Relaxed structures: Fm-3m Ni(111) on P63mc ZnO(0001)A

7 cells of Ni(111) on 4 of ZnO(0001)A, with [12-3] along [11-20]; the film is strained by −0.4% and −0.4% in the plane and +0.4% along its normal. The learned potential PET-MAD placed the film on the substrate, for up to three pairs of terminations. DFT then relaxed up to 6 Å on each side of the interface, with the rest of the substrate held and the rest of the film rigid, and the same atoms of each slab alone.

The interface (Ni42O36Zn36), relaxed in r2SCAN+rVV10:
114
Lattice="6.4641 0 0 -3.232 5.5981 0 0 0 48" pbc="T T F"
O 1.612 0.902 7.081
O -0.032 3.749 7.086
O 3.259 3.75 7.084
Zn -1.618 4.667 7.59
Zn 0.236 2.005 7.662
Zn 2.99 2.005 7.659
Zn 1.613 4.393 7.652
O -0.012 1.861 9.602
O 3.242 1.861 9.598
O -1.617 4.666 9.639
O 1.615 4.678 9.595
Zn 1.615 0.912 10.238
Zn 4.846 0.931 10.241
Zn -0.019 3.743 10.237
Zn 3.249 3.742 10.236
O 1.616 0.933 12.207
O 4.848 0.933 12.207
O 0 3.732 12.207
O 3.232 3.732 12.207
Zn 0 1.866 12.833
Zn 3.232 1.866 12.833
Zn -1.616 4.665 12.833
Zn 1.616 4.665 12.833
O 0 1.866 14.808
O 3.232 1.866 14.808
O -1.616 4.665 14.808
O 1.616 4.665 14.808
Zn 1.616 0.933 15.434
Zn 4.848 0.933 15.434
Zn 0 3.732 15.434
Zn 3.232 3.732 15.434
O 1.616 0.933 17.409
O 4.848 0.933 17.409
O 0 3.732 17.409
O 3.232 3.732 17.409
Zn 0 1.866 18.035
Zn 3.232 1.866 18.035
Zn -1.616 4.665 18.035
Zn 1.616 4.665 18.035
O 0 1.866 20.01
O 3.232 1.866 20.01
O -1.616 4.665 20.01
O 1.616 4.665 20.01
Zn 1.616 0.933 20.636
Zn 4.848 0.933 20.636
Zn 0 3.732 20.636
Zn 3.232 3.732 20.636
O 1.616 0.933 22.611
O 4.848 0.933 22.611
O 0 3.732 22.611
O 3.232 3.732 22.611
Zn 0 1.866 23.237
Zn 3.232 1.866 23.237
Zn -1.616 4.665 23.237
Zn 1.616 4.665 23.237
O -0.002 1.865 25.212
O 3.231 1.864 25.212
O -1.618 4.663 25.211
O 1.612 4.66 25.182
Zn 1.614 0.931 25.82
Zn 4.847 0.912 25.821
Zn 0.01 3.739 25.828
Zn 3.216 3.739 25.825
O 1.613 0.931 27.816
O 4.845 0.872 27.776
O 0.034 3.751 27.785
O 3.187 3.756 27.781
Zn -0.026 1.862 28.404
Zn 3.246 1.877 28.393
Zn -1.615 4.646 28.416
Zn 1.61 4.656 28.616
O 4.83 2.767 29.727
Ni 5.761 0.069 30.874
Ni 1.594 0.898 30.862
Ni 3.864 1.664 30.889
Ni -0.204 2.478 30.894
Ni 2.024 3.302 30.871
Ni -2.11 4.147 30.89
Ni 0.228 4.921 30.872
Ni 2.971 0.625 32.874
Ni 5.284 1.425 32.903
Ni 1.136 2.225 32.875
Ni 3.435 3.031 32.9
Ni -0.715 3.828 32.901
Ni 1.591 4.627 32.871
Ni -2.563 5.435 32.875
Ni 4.359 0.358 34.89
Ni 0.207 1.164 34.898
Ni 2.516 1.956 34.897
Ni 4.822 2.76 34.899
Ni 0.669 3.558 34.89
Ni 2.975 4.361 34.889
Ni -1.185 5.158 34.898
Ni 5.744 0.092 36.902
Ni 1.589 0.892 36.902
Ni 3.897 1.691 36.902
Ni -0.258 2.491 36.902
Ni 2.05 3.291 36.902
Ni -2.105 4.091 36.902
Ni 0.203 4.89 36.902
Ni 2.974 0.625 38.913
Ni 5.282 1.425 38.913
Ni 1.127 2.225 38.913
Ni 3.436 3.024 38.913
Ni -0.72 3.824 38.913
Ni 1.589 4.624 38.913
Ni -2.567 5.423 38.913
Ni 4.359 0.358 40.925
Ni 0.203 1.158 40.925
Ni 2.512 1.958 40.925
Ni 4.821 2.758 40.925
Ni 0.665 3.557 40.925
Ni 2.974 4.357 40.925
Ni -1.182 5.157 40.925

The strained slab of Fm-3m Ni(111) alone (Ni42), relaxed in r2SCAN+rVV10:
42
Lattice="6.4641 0 0 -3.232 5.5981 0 0 0 24" pbc="T T F"
Ni 5.75 0.099 6.993
Ni 1.595 0.899 6.993
Ni 3.904 1.699 6.993
Ni -0.252 2.498 6.993
Ni 2.057 3.298 6.993
Ni -2.099 4.098 6.993
Ni 0.21 4.898 6.993
Ni 2.977 0.63 8.982
Ni 5.286 1.43 8.982
Ni 1.13 2.229 8.982
Ni 3.439 3.029 8.982
Ni -0.717 3.829 8.982
Ni 1.592 4.628 8.982
Ni -2.564 5.428 8.982
Ni 4.362 0.363 10.989
Ni 0.207 1.162 10.989
Ni 2.515 1.962 10.989
Ni 4.824 2.762 10.989
Ni 0.669 3.562 10.989
Ni 2.977 4.361 10.989
Ni -1.178 5.161 10.989
Ni 5.747 0.095 13.006
Ni 1.592 0.895 13.006
Ni 3.9 1.695 13.006
Ni -0.255 2.494 13.006
Ni 2.053 3.294 13.006
Ni -2.102 4.094 13.006
Ni 0.206 4.894 13.006
Ni 2.977 0.628 15.017
Ni 5.285 1.428 15.017
Ni 1.13 2.228 15.017
Ni 3.439 3.028 15.017
Ni -0.717 3.827 15.017
Ni 1.592 4.627 15.017
Ni -2.564 5.427 15.017
Ni 4.362 0.362 17.029
Ni 0.206 1.162 17.029
Ni 2.515 1.961 17.029
Ni 4.824 2.761 17.029
Ni 0.668 3.561 17.029
Ni 2.977 4.36 17.029
Ni -1.179 5.16 17.029

The interface (Ni42O36Zn36), relaxed in r2SCAN+rVV10:
114
Lattice="6.4641 0 0 -3.232 5.5981 0 0 0 48" pbc="T T F"
Zn -1.614 2.807 6.87
O 4.848 1.047 7.698
O -0.098 3.687 7.705
O 3.324 3.684 7.704
O 1.618 0.937 7.783
Zn 1.617 4.67 8.104
Zn 0.111 1.802 8.474
Zn 3.121 1.805 8.476
Zn -1.62 4.796 8.483
O 1.618 4.664 10.178
O -0.006 1.868 10.419
O 3.228 1.867 10.424
O -1.617 4.662 10.425
Zn 1.614 0.933 11.014
Zn 4.846 0.889 10.969
Zn 0.039 3.752 10.972
Zn 3.193 3.751 10.974
O 1.616 0.933 12.956
O 4.848 0.933 12.956
O 0 3.732 12.956
O 3.232 3.732 12.956
Zn 0 1.866 13.581
Zn 3.232 1.866 13.581
Zn -1.616 4.665 13.581
Zn 1.616 4.665 13.581
O 0 1.866 15.557
O 3.232 1.866 15.557
O -1.616 4.665 15.557
O 1.616 4.665 15.557
Zn 1.616 0.933 16.182
Zn 4.848 0.933 16.182
Zn 0 3.732 16.182
Zn 3.232 3.732 16.182
O 1.616 0.933 18.158
O 4.848 0.933 18.158
O 0 3.732 18.158
O 3.232 3.732 18.158
Zn 0 1.866 18.783
Zn 3.232 1.866 18.783
Zn -1.616 4.665 18.783
Zn 1.616 4.665 18.783
O 0 1.866 20.759
O 3.232 1.866 20.759
O -1.616 4.665 20.759
O 1.616 4.665 20.759
Zn 1.616 0.933 21.384
Zn 4.848 0.933 21.384
Zn 0 3.732 21.384
Zn 3.232 3.732 21.384
O 1.616 0.933 23.36
O 4.848 0.933 23.36
O 0 3.732 23.36
O 3.232 3.732 23.36
Zn 0 1.866 23.985
Zn 3.232 1.866 23.985
Zn -1.616 4.665 23.985
Zn 1.616 4.665 23.985
O -0.017 1.919 25.961
O 3.287 1.855 25.96
O -1.65 4.623 25.96
O 1.616 4.665 25.963
Zn 1.616 0.933 26.37
Zn 4.894 0.898 26.663
Zn 3.18 3.71 26.659
Zn 0.009 3.789 26.665
O 1.616 0.931 28.323
O 4.992 0.952 28.639
O 3.173 3.596 28.635
O -0.09 3.847 28.644
Zn 3.271 1.694 28.958
Zn 0.131 1.984 28.956
Zn -1.789 4.715 28.954
Ni 5.257 1.423 30.971
Ni 3.465 3.138 30.97
Ni -0.618 3.834 30.962
Ni 1.625 4.663 31.003
Ni 2.978 0.645 31.176
Ni 1.195 2.248 31.173
Ni -2.533 5.501 31.175
Ni 3.929 1.754 33.036
Ni -0.234 2.52 33.034
Ni -2.046 4.129 33.035
Ni 5.768 0.138 33.065
Ni 1.627 0.935 33.145
Ni 2.099 3.346 33.064
Ni 0.247 4.918 33.063
Ni 4.396 0.405 35.068
Ni 0.233 1.203 35.083
Ni 2.556 2.011 35.084
Ni -1.604 2.803 35.052
Ni 0.704 3.599 35.068
Ni 3.016 4.402 35.068
Ni -1.137 5.192 35.084
Ni 3.013 0.67 37.082
Ni 5.321 1.47 37.082
Ni 1.166 2.269 37.082
Ni 3.474 3.069 37.082
Ni -0.681 3.869 37.082
Ni 1.627 4.669 37.082
Ni -2.528 5.468 37.082
Ni 5.783 0.137 39.094
Ni 1.627 0.937 39.094
Ni 3.936 1.736 39.094
Ni -0.22 2.536 39.094
Ni 2.089 3.336 39.094
Ni -2.066 4.136 39.094
Ni 0.242 4.935 39.094
Ni 4.398 0.403 41.105
Ni 0.242 1.203 41.105
Ni 2.551 2.003 41.105
Ni -1.605 2.803 41.105
Ni 0.704 3.602 41.105
Ni 3.013 4.402 41.105
Ni -1.143 5.202 41.105
